Relaxed crystal structures

CaThF6 (P-6m2), relaxed in r2SCAN:
{"group": "P-6m2", "cell": {"a": 4.095, "c": 7.125}, "sites": [["Ca", "1c", "1/3", "2/3", 0], ["Th", "1f", "2/3", "1/3", 0.5], ["F", "1a", 0, 0, 0], ["F", "1b", 0, 0, 0.5], ["F", "2h", "1/3", "2/3", 0.3374], ["F", "2i", "2/3", "1/3", 0.192]]}

CaLaF5 (P4/mmm), relaxed in r2SCAN:
{"group": "P4/mmm", "cell": {"a": 3.843, "c": 6.032}, "sites": [["Ca", "1a", 0, 0, 0], ["La", "1d", 0.5, 0.5, 0.5], ["F", "1b", 0, 0, 0.5], ["F", "4i", 0, 0.5, 0.2206]]}

CaLaF5 (I41md), relaxed in r2SCAN:
{"group": "I4_1md", "cell": {"a": 5.768, "c": 10.912}, "sites": [["La", "4a", 0, 0, 0], ["Ca", "4a", 0, 0, 0.4643], ["F", "4a", 0, 0, 0.2253], ["F", "16c", 0.2555, 0.2834, 0.105]]}

CaAcF5 (I41md), relaxed in r2SCAN:
{"group": "I4_1md", "cell": {"a": 5.854, "c": 11.237}, "sites": [["Ac", "4a", 0, 0, 0], ["Ca", "4a", 0, 0, 0.4686], ["F", "4a", 0, 0, 0.2236], ["F", "16c", 0.2649, 0.2825, 0.1069]]}

CaAcF5 (P4/mmm), relaxed in r2SCAN:
{"group": "P4/mmm", "cell": {"a": 3.916, "c": 6.14}, "sites": [["Ca", "1a", 0, 0, 0], ["Ac", "1d", 0.5, 0.5, 0.5], ["F", "1b", 0, 0, 0.5], ["F", "4i", 0, 0.5, 0.2149]]}

Ca2LuF7 (C2/c), relaxed in r2SCAN:
{"group": "C2/c", "cell": {"a": 12.131, "b": 5.789, "c": 7.611, "beta": 111.26}, "sites": [["Ca", "8f", 0.16, 0.0077, 0.0475], ["Lu", "4e", 0, 0.4453, 0.25], ["F", "4e", 0, 0.0423, 0.25], ["F", "8f", 0.0427, 0.3052, 0.5376], ["F", "8f", 0.1537, 0.3463, 0.8995], ["F", "8f", 0.187, 0.2483, 0.3021]]}

Ca2YF7 (C2/c), relaxed in r2SCAN:
{"group": "C2/c", "cell": {"a": 12.249, "b": 5.798, "c": 7.687, "beta": 111.14}, "sites": [["Ca", "8f", 0.1608, 0.0071, 0.0467], ["Y", "4e", 0, 0.4457, 0.25], ["F", "4e", 0, 0.0408, 0.25], ["F", "8f", 0.0431, 0.302, 0.5394], ["F", "8f", 0.1555, 0.3471, 0.9029], ["F", "8f", 0.1887, 0.2434, 0.3035]]}

Ca2YF7 (P-1), relaxed in PBEsol:
{"group": "P-1", "cell": {"a": 6.779, "b": 5.37, "c": 7.863, "alpha": 91.07, "beta": 106.6, "gamma": 65.81}, "sites": [["Ca", "2i", 0.3262, 0.8301, 0.078], ["Ca", "2i", 0.6554, 0.1665, 0.4147], ["Y", "2i", -0.0038, 0.476, 0.2443], ["F", "2i", 0.0015, 0.0792, 0.1519], ["F", "2i", 0.0355, 0.2497, 0.5005], ["F", "2i", 0.8003, 0.5405, 0.9434], ["F", "2i", 0.3088, 0.0954, 0.8369], ["F", "2i", 0.6966, 0.4429, 0.6268], ["F", "2i", 0.3665, 0.0453, 0.3356], ["F", "2i", 0.6476, 0.4509, 0.2019]]}

Ca2YF7 (C2/c), relaxed in PBEsol:
{"group": "C2/c", "cell": {"a": 12.255, "b": 5.768, "c": 7.667, "beta": 111.43}, "sites": [["Ca", "8f", 0.1616, 0.0064, 0.0459], ["Y", "4e", 0, 0.445, 0.25], ["F", "4e", 0, 0.0425, 0.25], ["F", "8f", 0.0441, 0.3025, 0.5402], ["F", "8f", 0.1553, 0.348, 0.9041], ["F", "8f", 0.1887, 0.2425, 0.3031]]}

Ca2LuF7 (P-1), relaxed in r2SCAN:
{"group": "P-1", "cell": {"a": 6.728, "b": 5.369, "c": 7.865, "alpha": 90.59, "beta": 106.51, "gamma": 66.03}, "sites": [["Ca", "2i", 0.328, 0.8301, 0.0783], ["Ca", "2i", 0.6607, 0.1654, 0.4173], ["Lu", "2i", 0.9968, 0.4726, 0.2417], ["F", "2i", 0.0023, 0.0858, 0.1496], ["F", "2i", 0.0306, 0.2527, 0.493], ["F", "2i", 0.7988, 0.5489, 0.9431], ["F", "2i", 0.2991, 0.1028, 0.8324], ["F", "2i", 0.701, 0.4425, 0.6304], ["F", "2i", 0.3699, 0.0421, 0.3357], ["F", "2i", 0.6495, 0.4489, 0.1999]]}

Ca2YF7 (P-1), relaxed in r2SCAN:
{"group": "P-1", "cell": {"a": 6.768, "b": 5.363, "c": 7.91, "alpha": 90.79, "beta": 106.66, "gamma": 66.09}, "sites": [["Ca", "2i", 0.3285, 0.8333, 0.0816], ["Ca", "2i", 0.6591, 0.1669, 0.4148], ["Y", "2i", 0.9979, 0.4767, 0.244], ["F", "2i", -0.0017, 0.0795, 0.1499], ["F", "2i", 0.0266, 0.2523, 0.5005], ["F", "2i", 0.7967, 0.5552, 0.9458], ["F", "2i", 0.3148, 0.0899, 0.8332], ["F", "2i", 0.6939, 0.4307, 0.6365], ["F", "2i", 0.3582, 0.06, 0.3394], ["F", "2i", 0.6492, 0.4524, 0.202]]}
